Relaxed surfaces of Y3As2Te2In (P63/mmc)

Miller indices refer to the conventional cell with roughly a = 4.2 Å, c = 29.9 Å. A slab's termination, or an adsorbate's site, needn't be the most stable one. Unless it was free, the lattice is the bulk crystal's, which may come from another functional.

A (0001) slab (8 As, 4 In, 8 Te and 12 Y atoms), relaxed in r2SCAN:
32
Lattice="4.2101 0 0 0 7.2921 0 0 0 45.1773" pbc="T T F"
In 2.105 1.295 8.039
Te 0 7.256 9.93
Te 2.105 3.681 9.955
Y 0 2.429 11.768
Y 2.105 6.063 11.834
As 2.105 1.206 13.45
As 0 4.86 13.457
Y 0 0 15.11
Y 2.105 3.634 15.107
As 0 2.427 16.774
As 2.105 6.07 16.777
Y 2.105 1.209 18.412
Y 0 4.858 18.41
Te 2.105 3.641 20.287
Te 0 7.288 20.286
In 0 2.421 22.582
In 2.105 6.067 22.595
Te 2.105 3.642 24.891
Te 0 7.287 24.891
Y 2.105 1.212 26.768
Y 0 4.855 26.765
As 0 2.424 28.4
As 2.105 6.073 28.403
Y 2.105 3.646 30.067
Y 0 7.28 30.071
As 2.105 1.214 31.72
As 0 4.852 31.727
Y 0 2.417 33.343
Y 2.105 6.075 33.41
Te 0 0.035 35.223
Te 2.105 3.61 35.248
In 0 4.941 37.139

A (10-13) slab (12 As, 6 In, 12 Te and 18 Y atoms), relaxed in r2SCAN with the first 25 atoms held:
48
Lattice="4.2101 0 0 2.105 31.8166 0 0 0 29.1236" pbc="T T F"
Y 4.21 7.592 12.288
In 2.105 18.953 12.565
Te 2.105 5.416 12.786
Y 2.105 26.803 12.85
Y 4.21 30.314 12.841
Te 4.21 16.373 12.914
Y 4.21 23.291 12.859
In 4.21 2.836 13.135
Y 2.105 14.197 13.412
As 4.21 12.243 13.991
Te 4.21 20.698 14.498
Y 2.105 10.268 14.562
As 2.105 24.409 14.562
As 4.21 27.943 14.561
Te 2.105 31.654 14.626
As 4.21 8.292 15.133
Y 2.105 6.338 15.712
In 4.21 17.7 15.988
Te 4.21 4.163 16.21
Te 2.105 15.119 16.338
Y 2.105 22.038 16.282
Y 4.21 25.549 16.274
Y 2.105 29.061 16.265
In 2.105 1.582 16.559
Y 4.21 12.944 16.836
Te 4.21 25.976 7.52
Te 2.105 17.059 8.883
Y 2.105 24.777 9.451
Y 4.21 28.008 9.728
In 4.21 19.139 10
Y 4.21 15.206 10.092
As 2.105 13.321 10.612
Te 2.105 22.138 10.818
As 2.105 29.326 11.041
As 4.21 25.696 11.241
Y 4.21 11.433 11.318
As 2.105 9.449 11.672
As 2.105 11.089 17.42
As 4.21 23.085 17.69
Y 4.21 9.013 17.851
As 2.105 26.751 17.862
Te 4.21 30.493 18.059
As 2.105 7.159 18.507
Y 4.21 5.065 19.042
Y 4.21 27.834 19.548
Te 2.105 3.079 19.691
In 2.105 31.493 20.387
Te 2.105 28.636 21.526

A (11-23) slab (20 As, 10 In, 20 Te and 30 Y atoms), relaxed in r2SCAN with the first 33 atoms held:
80
Lattice="7.2921 0 0 3.646 30.5374 0 0 0 26.7047" pbc="T T F"
In 4.861 21.053 11.293
Y 4.861 1.482 11.459
As 6.077 11.687 11.465
Te 7.292 3.313 11.846
Y 3.646 13.31 11.808
Te 7.292 23.306 11.769
As 8.507 14.933 12.151
Y 9.723 25.138 12.156
In 2.431 5.567 12.323
Y 6.077 16.533 12.489
As 4.861 26.738 12.494
Te 7.292 7.82 12.799
Y 7.292 28.361 12.837
Te 3.646 18.364 12.876
Y 4.861 9.651 13.186
As 9.723 29.984 13.181
In 8.507 20.618 13.352
Y 1.215 1.047 13.519
As 2.431 11.251 13.524
Te 3.646 22.871 13.829
Te 3.646 2.878 13.906
Y 7.292 12.874 13.867
As 4.861 14.497 14.21
Y 6.077 24.702 14.216
In 6.077 5.131 14.382
Y 2.431 16.098 14.549
As 8.507 26.303 14.554
Te 3.646 7.385 14.858
Te 7.292 17.929 14.936
Y 3.646 27.926 14.897
Y 1.215 9.216 15.245
As 6.077 29.548 15.24
In 4.861 20.182 15.412
Te 7.547 24.851 7.292
Te 7.04 9.283 8.306
Y 10.011 26.108 8.282
As 4.981 27.735 8.442
In 8.315 22.297 8.77
Y 7.345 29.208 9.008
As 6.028 0.256 9.118
Y 4.599 10.585 9.287
As 2.335 12.228 9.456
Y 1.062 1.84 9.603
Te 3.437 3.549 9.602
In 6.19 6.699 9.734
Te 3.717 23.725 9.661
Y 7.252 13.716 9.987
Y 6.153 25.626 9.98
As 4.906 15.331 10.145
As 8.564 27.167 10.5
Y 2.576 16.872 10.623
Te 7.49 18.661 10.637
Te 3.589 8.232 10.697
Y 3.674 28.822 10.79
Y 8.449 10.115 10.964
As 6.07 30.426 11.19
As 6.068 10.819 15.512
Y 4.807 0.554 15.7
Y 3.658 12.45 15.895
Te 7.242 2.406 16.048
Te 7.49 22.576 16.079
Y 9.868 24.361 16.081
As 8.548 14.076 16.216
As 4.908 25.904 16.57
Y 6.139 15.622 16.724
Y 7.253 27.502 16.713
In 2.622 3.884 16.891
Te 3.705 17.52 17.05
Y 4.62 8.992 17.112
As 9.625 28.993 17.266
Y 0.966 0.051 17.441
In 5.577 5.026 17.502
As 2.341 10.467 17.582
Te 7.125 7.523 17.716
Y 7.301 12.044 17.707
In 8.294 18.955 17.925
As 4.946 13.504 18.263
Te 3.42 1.412 18.395
Y 2.693 15.147 18.428
Te 7.519 16.397 19.415

A (11-22) slab (20 As, 10 In, 20 Te and 30 Y atoms), relaxed in r2SCAN with the first 30 atoms held:
80
Lattice="7.2921 0 0 0 30.1725 0 0 0 25.4009" pbc="T T F"
Y 1.215 2.381 10.915
Y 2.431 17.467 10.915
Te 3.646 4.235 11.176
Te 0 19.321 11.176
In 6.077 6.515 11.498
In 4.861 21.601 11.498
Te 3.646 8.796 11.819
Te 0 23.882 11.819
Y 1.215 10.649 12.08
Y 2.431 25.735 12.08
As 6.077 12.269 12.308
As 4.861 27.355 12.308
Y 3.646 13.911 12.54
Y 0 28.998 12.54
As 2.431 0.468 12.771
As 1.215 15.554 12.771
Y 4.861 2.087 12.999
Y 6.077 17.174 12.999
Te 0 3.941 13.261
Te 3.646 19.027 13.261
In 2.431 6.221 13.582
In 1.215 21.308 13.582
Te 0 8.502 13.903
Te 3.646 23.588 13.903
Y 4.861 10.355 14.165
Y 6.077 25.442 14.165
As 2.431 11.975 14.393
As 1.215 27.061 14.393
Y 0 13.618 14.624
Y 3.646 28.704 14.624
Te 3.371 9.984 7.248
Te 0.275 25.07 7.248
Y 0.929 11.341 8.143
Y 2.717 26.427 8.143
As 5.951 12.98 8.198
As 4.987 28.066 8.198
As 2.384 0.999 8.663
Y 3.594 14.497 8.661
As 1.262 16.086 8.663
Y 0.052 29.584 8.661
In 2.524 7.492 8.83
In 1.122 22.578 8.83
Te 7.084 4.319 8.924
Te 3.854 19.405 8.924
Y 4.708 2.614 9.038
Y 6.23 17.7 9.038
Te 7.216 9.078 9.699
Te 3.722 24.165 9.699
Y 4.778 10.977 9.848
Y 6.16 26.064 9.848
As 2.376 12.562 10.282
As 1.27 27.648 10.282
Y 7.268 14.232 10.457
Y 3.67 29.318 10.457
As 6.068 0.774 10.754
As 4.87 15.86 10.754
As 6.035 0.175 14.83
As 4.903 15.261 14.83
Y 1.147 1.74 15.199
Y 2.499 16.826 15.199
Te 3.585 3.613 15.428
Te 0.061 18.699 15.428
Y 0.975 10.233 16.06
Y 2.671 25.319 16.06
In 6.26 5.148 16.166
In 4.678 20.234 16.166
As 5.989 11.747 16.431
As 4.949 26.833 16.431
Y 3.661 13.336 16.462
Y 7.277 28.423 16.462
In 1.927 6.307 16.706
Te 3.485 8.799 16.744
In 1.719 21.393 16.706
Te 0.161 23.885 16.744
As 1.306 14.844 16.912
As 2.34 29.93 16.912
Y 4.61 1.368 16.976
Y 6.328 16.454 16.976
Te 7.069 2.774 17.832
Te 3.869 17.861 17.832

A (11-22) slab (20 As, 10 In, 20 Te and 30 Y atoms), relaxed in r2SCAN with the first 30 atoms held:
80
Lattice="7.2921 0 0 0 30.1725 0 0 0 25.7223" pbc="T T F"
As 2.431 1.055 11.008
As 1.215 16.141 11.008
Y 4.861 2.675 11.236
Y 6.077 17.761 11.236
Te 0 4.528 11.498
Te 3.646 19.615 11.498
In 2.431 6.809 11.819
In 1.215 21.895 11.819
Te 0 9.089 12.14
Te 3.646 24.176 12.14
Y 4.861 10.943 12.401
Y 6.077 26.029 12.401
As 2.431 12.562 12.63
As 1.215 27.649 12.63
Y 0 14.205 12.861
Y 3.646 29.291 12.861
As 6.077 0.761 13.093
As 4.861 15.848 13.093
Y 1.215 2.381 13.321
Y 2.431 17.467 13.321
Te 3.646 4.235 13.582
Te 0 19.321 13.582
In 6.077 6.515 13.903
In 4.861 21.601 13.903
Te 3.646 8.796 14.225
Te 0 23.882 14.225
Y 1.215 10.649 14.486
Y 2.431 25.735 14.486
As 6.077 12.269 14.714
As 4.861 27.355 14.714
Te 7.038 10.277 7.57
Te 3.897 25.345 7.568
Y 4.581 11.69 8.435
As 2.301 13.277 8.495
Y 6.343 26.688 8.463
As 1.308 28.34 8.509
Te 3.483 4.254 8.69
In 1.929 6.757 8.663
Y 3.671 29.838 8.945
As 5.993 1.274 8.984
Y 7.225 14.795 8.953
As 4.902 16.388 8.971
In 6.248 7.902 9.23
In 4.755 22.847 9.165
Y 0.975 2.798 9.342
Y 2.579 18.011 9.348
Te 0.206 19.729 9.256
Te 3.575 9.426 9.981
Te 0.068 24.441 10.023
Y 1.129 11.305 10.203
Y 2.503 26.339 10.171
As 6.014 12.863 10.591
As 4.905 27.932 10.591
Y 3.614 14.531 10.776
Y 0.017 29.578 10.786
Y 3.678 13.879 14.946
Y 7.275 29.005 14.936
As 2.387 0.479 15.131
As 1.278 15.547 15.131
Y 6.163 17.106 15.519
Y 4.789 2.071 15.551
Te 7.225 3.969 15.699
Te 3.717 18.984 15.741
Y 4.713 10.399 16.374
Y 6.317 25.613 16.38
Te 7.087 8.682 16.466
In 1.044 20.508 16.493
In 2.537 5.563 16.557
As 1.299 27.137 16.739
As 2.39 12.022 16.752
Y 0.067 13.615 16.769
Y 3.621 28.745 16.778
Te 3.809 24.156 17.032
In 5.363 21.653 17.059
As 5.984 0.07 17.213
As 4.991 15.133 17.227
Y 0.949 1.722 17.26
Y 2.711 16.72 17.287
Te 3.395 3.065 18.154
Te 0.254 18.133 18.152
